Relaxed surfaces of La3Sc2Al3O12 (Ia-3d)

Miller indices refer to the conventional cell with roughly a = 12.7 Å. A slab's termination, or an adsorbate's site, needn't be the most stable one. Unless it was free, the lattice is the bulk crystal's, which may come from another functional.

A (100) slab (24 Al, 24 La, 96 O and 16 Sc atoms), relaxed in r2SCAN with the first 60 atoms held:
160
Lattice="12.7227 0 0 0 12.7227 0 0 0 28.3627" pbc="T T F"
O 9.097 1.213 12.322
O 3.626 5.149 12.322
O 9.987 7.574 12.322
O 2.736 11.51 12.322
O 5.149 2.534 12.524
O 7.574 3.828 12.524
O 1.213 8.895 12.524
O 11.51 10.189 12.524
Al 1.59 0 12.969
La 4.771 0 12.969
Al 7.952 0 12.969
La 11.132 0 12.969
Sc 3.181 3.181 12.969
Sc 9.542 3.181 12.969
La 1.59 6.361 12.969
Al 4.771 6.361 12.969
La 7.952 6.361 12.969
Al 11.132 6.361 12.969
Sc 3.181 9.542 12.969
Sc 9.542 9.542 12.969
O 11.51 2.534 13.414
O 1.213 3.828 13.414
O 7.574 8.895 13.414
O 5.149 10.189 13.414
O 2.736 1.213 13.616
O 9.987 5.149 13.616
O 3.626 7.574 13.616
O 9.097 11.51 13.616
O 6.806 0.647 14.181
O 5.916 5.714 14.181
O 12.278 7.008 14.181
O 0.445 12.076 14.181
Al 0 3.181 14.559
La 6.361 3.181 14.559
La 0 9.542 14.559
Al 6.361 9.542 14.559
O 8.895 2.736 14.937
O 3.828 3.626 14.937
O 10.189 9.097 14.937
O 2.534 9.987 14.937
O 10.755 0.445 15.502
O 1.968 5.916 15.502
O 8.329 6.806 15.502
O 4.393 12.278 15.502
O 0.647 1.968 15.704
O 12.076 4.393 15.704
O 5.714 8.329 15.704
O 7.008 10.755 15.704
Sc 0 0 16.149
Sc 6.361 0 16.149
La 3.181 1.59 16.149
Al 9.542 1.59 16.149
Al 3.181 4.771 16.149
La 9.542 4.771 16.149
Sc 0 6.361 16.149
Sc 6.361 6.361 16.149
La 3.181 7.952 16.149
Al 9.542 7.952 16.149
Al 3.181 11.132 16.149
La 9.542 11.132 16.149
O 6.293 0.864 7.817
O 0.069 7.226 7.817
La 6.34 2.93 8.128
La 0.021 9.292 8.128
O 3.964 2.891 8.584
O 2.398 9.253 8.584
Al 0.741 2.502 8.747
O 8.633 3.601 8.695
Al 5.621 8.864 8.747
O 10.451 9.963 8.695
O 1.76 1.071 8.902
O 4.601 7.433 8.902
O 0.9 4.168 9.119
O 5.461 10.529 9.119
O 11.954 1.822 9.194
O 7.13 8.183 9.194
O 10.729 5.818 9.269
O 8.355 12.179 9.269
Sc 12.703 6.274 9.509
Sc 6.381 12.635 9.509
Al 3.295 1.7 9.684
Al 3.066 8.062 9.684
La 9.331 1.572 9.838
Al 9.482 4.705 9.781
La 9.753 7.933 9.838
Al 9.602 11.066 9.781
La 3.333 4.749 9.887
La 3.029 11.11 9.887
Sc 6.445 6.357 9.971
Sc 12.639 12.718 9.971
O 4.297 0.355 10.182
O 6.885 1.905 10.239
O 5.787 4.433 10.164
O 2.064 6.717 10.182
O 12.199 8.266 10.239
O 0.574 10.794 10.164
O 8.315 5.934 10.423
O 10.769 12.295 10.423
O 2.582 2.781 10.933
O 3.78 9.142 10.933
O 10.181 3.557 10.979
O 8.903 9.919 10.979
Al 6.367 3.168 11.391
Al 12.717 9.529 11.391
La 12.589 3.348 11.501
La 6.495 9.709 11.501
O 0.494 0.662 11.696
O 12.291 5.685 11.714
O 5.867 7.024 11.696
O 6.793 12.046 11.714
O 5.721 1.964 16.496
O 6.99 4.354 16.516
O 0.64 8.326 16.496
O 12.094 10.715 16.516
O 8.321 0.436 16.731
O 4.376 5.935 16.699
O 10.763 6.798 16.731
O 1.985 12.296 16.699
O 10.164 2.739 17.31
O 2.463 3.724 17.347
O 8.92 9.101 17.31
O 3.898 10.086 17.347
Al 6.347 3.158 17.778
Al 0.014 9.519 17.778
O 12.265 0.633 18.034
La 12.674 3.088 18.047
O 6.819 6.994 18.034
La 6.41 9.449 18.047
O 0.386 5.745 18.119
O 5.975 12.106 18.119
O 3.736 1.177 18.525
O 9.049 5.197 18.541
O 2.625 7.538 18.525
O 10.035 11.559 18.541
O 5.054 3.827 18.723
O 1.307 10.188 18.723
O 7.576 2.429 18.788
Al 1.9 6.038 18.841
O 11.508 8.791 18.788
Al 4.462 12.4 18.841
Sc 3.191 3.162 19.18
Sc 9.477 3.17 19.183
Sc 3.171 9.523 19.18
Sc 9.607 9.532 19.183
La 8.038 0.048 19.279
Al 11.121 0.041 19.286
Al 7.963 6.402 19.286
La 11.046 6.409 19.279
O 1.461 2.242 19.544
O 4.901 8.604 19.544
O 11.234 4.096 19.567
La 4.983 6.203 19.57
O 7.85 10.457 19.567
La 1.379 12.565 19.57
O 9.948 1.269 19.781
O 9.136 7.63 19.781
O 2.75 5.047 19.917
O 3.612 11.409 19.917
O 6.893 5.8 20.478
O 12.191 12.161 20.478

A (110) slab (24 Al, 24 La, 96 O and 16 Sc atoms), relaxed in r2SCAN with the first 88 atoms held:
160
Lattice="11.0182 0 0 -3.6727 10.388 0 0 0 33.6326" pbc="T T F"
O 2.342 4.65 12.175
O -0.506 5.738 12.175
Sc 1.836 2.597 12.318
Sc 7.345 2.597 12.318
Sc 0 7.791 12.318
Sc 5.509 7.791 12.318
O 1.331 0.544 12.461
O 0.506 9.844 12.461
O 8.365 4.286 13.09
O 4.489 6.102 13.09
O 5.579 3.301 13.252
O 7.276 7.087 13.252
La 10.1 0.649 13.443
O 0.07 3.054 13.395
Al -0.918 4.545 13.443
Al 2.755 5.843 13.443
O 1.767 7.334 13.395
La 2.755 9.739 13.443
O 7.851 1.447 14.024
O 5.003 8.941 14.024
O 2.856 2.421 14.167
O -1.02 7.967 14.167
La 2.755 0 14.567
Al 4.591 2.597 14.567
La 6.427 5.194 14.567
Al -2.755 7.791 14.567
O 5.003 0.903 14.967
O -3.167 9.485 14.967
O -0.583 5.101 15.11
O 2.42 5.287 15.11
O 9.999 1.514 15.739
Al 8.264 1.948 15.692
La 0.918 3.246 15.692
La 0.918 7.142 15.692
Al 4.591 8.44 15.692
O 2.856 8.874 15.739
O 4.926 3.763 15.882
O 7.929 6.625 15.882
O 7.929 3.67 16.044
O 4.926 6.718 16.044
O 1.767 1.161 16.673
O 0.07 9.227 16.673
Sc 0 0 16.816
Sc 5.509 0 16.816
Sc -1.836 5.194 16.816
Sc 3.673 5.194 16.816
O 7.276 1.161 16.959
O 5.579 9.227 16.959
O 2.42 3.67 17.589
O -0.583 6.718 17.589
O -0.583 3.763 17.75
O 2.42 6.625 17.75
O 4.489 1.514 17.893
Al 2.755 1.948 17.941
La 6.427 3.246 17.941
La 6.427 7.142 17.941
Al -0.918 8.44 17.941
O -2.653 8.874 17.893
O 4.926 5.101 18.523
O 7.929 5.287 18.523
O 10.512 0.903 18.666
O 2.342 9.485 18.666
La 8.264 0 19.065
Al -0.918 2.597 19.065
La 0.918 5.194 19.065
Al 2.755 7.791 19.065
O 8.365 2.421 19.465
O 4.489 7.967 19.465
O 2.342 1.447 19.608
O -0.506 8.941 19.608
La 4.591 0.649 20.19
O 5.579 3.054 20.238
Al 4.591 4.545 20.19
Al 8.264 5.843 20.19
O 7.276 7.334 20.238
La -2.755 9.739 20.19
O 0.07 3.301 20.38
O 1.767 7.087 20.38
O 2.856 4.286 20.542
O -1.02 6.102 20.542
O 6.84 0.544 21.172
O 6.015 9.844 21.172
Sc 1.836 2.597 21.314
Sc 7.345 2.597 21.314
Sc 0 7.791 21.314
Sc 5.509 7.791 21.314
O 7.851 4.65 21.457
O 5.003 5.738 21.457
Sc -1.683 5.031 8.038
O -0.409 6.38 8.136
Sc 5.781 0.078 8.181
O 5.98 8.479 8.241
O 1.572 3.944 8.26
O 7.069 1.413 8.544
O 7.853 6.193 8.571
O 10.068 1.657 8.752
O 3.01 8.963 8.766
La 2.211 2.039 8.909
Al 6.426 7.071 8.986
O 4.734 3 9.065
La -0.831 8.467 9.059
O 4.214 0.059 9.368
La 5.285 10.241 9.489
O -2.314 10.161 9.564
Al 6.242 2.449 9.694
O -1.391 4.31 9.781
O 3.243 6.238 9.924
La 1.052 5.256 9.993
Al 10.087 2.625 10.175
Al 2.812 7.903 10.189
O 1.016 7.77 10.472
O 0.749 2.849 10.632
O 6.043 6.616 10.61
O 6.9 3.764 10.662
La 4.477 4.563 10.985
Al 4.393 0.658 11.112
O 6.074 1.248 11.143
O 3.362 2.055 11.149
La 8.258 5.78 11.239
O -1.754 8.159 11.188
Al -2.7 9.711 11.212
O 9.067 1.817 11.389
O 3.793 8.701 11.432
O 6.607 9.412 11.5
O 1.098 9.412 22.133
O 3.558 1.817 22.244
O -1.716 8.701 22.201
La 2.749 5.78 22.393
O 3.755 8.159 22.445
Al 2.809 9.711 22.42
Al 9.903 0.658 22.52
O 0.565 1.248 22.49
O 8.871 2.055 22.483
La -1.032 4.563 22.648
O 6.258 2.849 23
O 1.391 3.764 22.971
O 0.534 6.616 23.023
O 6.525 7.77 23.161
Al -2.697 7.903 23.444
Al 4.578 2.625 23.458
La 6.561 5.256 23.639
O 8.752 6.238 23.708
Al 0.733 2.449 23.939
O 4.118 4.31 23.851
La -0.224 10.241 24.143
O 3.195 10.161 24.069
O 9.723 0.059 24.265
O -0.775 3 24.567
Al 0.917 7.071 24.647
La 4.678 8.467 24.573
La 7.72 2.039 24.723
O 4.559 1.657 24.881
O -2.5 8.963 24.866
O 1.56 1.413 25.089
O 2.344 6.193 25.061
O 7.081 3.944 25.373
O 0.471 8.479 25.391
Sc 0.272 0.078 25.452
O 5.1 6.38 25.497
Sc 3.826 5.031 25.595

A (100) slab (24 Al, 24 La, 96 O and 16 Sc atoms), relaxed in r2SCAN with the first 64 atoms held:
160
Lattice="12.7227 0 0 0 12.7227 0 0 0 27.985" pbc="T T F"
O 9.097 1.213 11.944
O 3.626 5.149 11.944
O 9.987 7.574 11.944
O 2.736 11.51 11.944
O 5.149 2.534 12.146
O 7.574 3.828 12.146
O 1.213 8.895 12.146
O 11.51 10.189 12.146
Al 1.59 0 12.591
La 4.771 0 12.591
Al 7.952 0 12.591
La 11.132 0 12.591
Sc 3.181 3.181 12.591
Sc 9.542 3.181 12.591
La 1.59 6.361 12.591
Al 4.771 6.361 12.591
La 7.952 6.361 12.591
Al 11.132 6.361 12.591
Sc 3.181 9.542 12.591
Sc 9.542 9.542 12.591
O 11.51 2.534 13.036
O 1.213 3.828 13.036
O 7.574 8.895 13.036
O 5.149 10.189 13.036
O 2.736 1.213 13.238
O 9.987 5.149 13.238
O 3.626 7.574 13.238
O 9.097 11.51 13.238
O 6.806 0.647 13.804
O 5.916 5.714 13.804
O 12.278 7.008 13.804
O 0.445 12.076 13.804
Al 0 3.181 14.181
La 6.361 3.181 14.181
La 0 9.542 14.181
Al 6.361 9.542 14.181
O 8.895 2.736 14.559
O 3.828 3.626 14.559
O 10.189 9.097 14.559
O 2.534 9.987 14.559
O 10.755 0.445 15.125
O 1.968 5.916 15.125
O 8.329 6.806 15.125
O 4.393 12.278 15.125
O 0.647 1.968 15.327
O 12.076 4.393 15.327
O 5.714 8.329 15.327
O 7.008 10.755 15.327
Sc 0 0 15.772
Sc 6.361 0 15.772
La 3.181 1.59 15.772
Al 9.542 1.59 15.772
Al 3.181 4.771 15.772
La 9.542 4.771 15.772
Sc 0 6.361 15.772
Sc 6.361 6.361 15.772
La 3.181 7.952 15.772
Al 9.542 7.952 15.772
Al 3.181 11.132 15.772
La 9.542 11.132 15.772
O 5.714 1.968 16.217
O 7.008 4.393 16.217
O 0.647 8.329 16.217
O 12.076 10.755 16.217
Al 0 3.181 7.731
Al 6.361 9.542 7.731
La 6.361 3.181 7.939
La 0 9.542 7.939
O 4.128 2.676 8.27
O 8.595 3.685 8.27
O 2.233 9.038 8.27
O 10.489 10.046 8.27
O 2.015 0.401 8.819
O 10.708 5.961 8.819
O 4.346 6.762 8.819
O 8.376 12.322 8.819
O 12.054 1.961 8.95
O 0.668 4.4 8.95
O 7.03 8.322 8.95
O 5.693 10.762 8.95
Al 3.274 1.552 9.37
La 9.511 1.646 9.449
La 3.211 4.715 9.449
Al 9.449 4.81 9.37
Al 3.088 7.913 9.37
La 9.573 8.008 9.449
La 3.15 11.076 9.449
Al 9.635 11.171 9.37
Sc 0.116 0.155 9.537
Sc 12.606 6.206 9.537
Sc 6.245 6.517 9.537
Sc 6.478 12.567 9.537
O 6.907 1.942 9.78
O 5.816 4.419 9.78
O 12.177 8.304 9.78
O 0.546 10.78 9.78
O 4.472 0.355 9.949
O 8.25 6.007 9.949
O 1.889 6.716 9.949
O 10.834 12.368 9.949
O 2.57 2.712 10.555
O 10.152 3.649 10.555
O 3.791 9.074 10.555
O 8.932 10.01 10.555
Al 6.361 3.181 11.03
Al 0 9.542 11.03
La 0 3.181 11.059
La 6.361 9.542 11.059
O 0.484 0.692 11.368
O 12.239 5.669 11.368
O 5.878 7.053 11.368
O 6.845 12.031 11.368
O 8.327 0.441 16.333
O 4.396 5.921 16.333
O 10.757 6.802 16.333
O 1.966 12.282 16.333
O 10.183 2.743 16.926
O 2.539 3.618 16.926
O 8.901 9.104 16.926
O 3.822 9.98 16.926
Al 6.361 3.181 17.421
Al 0 9.542 17.421
La 0 3.181 17.585
La 6.361 9.542 17.585
O 12.269 0.662 17.651
O 0.454 5.699 17.651
O 6.815 7.023 17.651
O 5.907 12.061 17.651
O 3.682 1.203 18.216
O 9.041 5.158 18.216
O 2.679 7.565 18.216
O 10.043 11.519 18.216
O 7.611 2.485 18.415
O 5.111 3.876 18.415
O 11.473 8.847 18.415
O 1.25 10.237 18.415
Sc 3.217 3.2 18.801
Sc 9.506 3.162 18.801
Sc 9.578 9.523 18.801
Sc 3.145 9.561 18.801
Al 11.102 0.069 18.873
Al 1.621 6.293 18.873
Al 7.982 6.43 18.873
Al 4.74 12.654 18.873
La 7.862 0.115 19.074
La 4.861 6.246 19.074
La 11.222 6.477 19.074
La 1.501 12.607 19.074
O 1.454 2.293 19.191
O 11.268 4.069 19.191
O 4.907 8.654 19.191
O 7.816 10.43 19.191
O 9.941 1.27 19.431
O 2.782 5.091 19.431
O 9.143 7.632 19.431
O 3.58 11.453 19.431
O 5.867 0.482 20.086
O 6.856 5.879 20.086
O 0.495 6.843 20.086
O 12.228 12.241 20.086
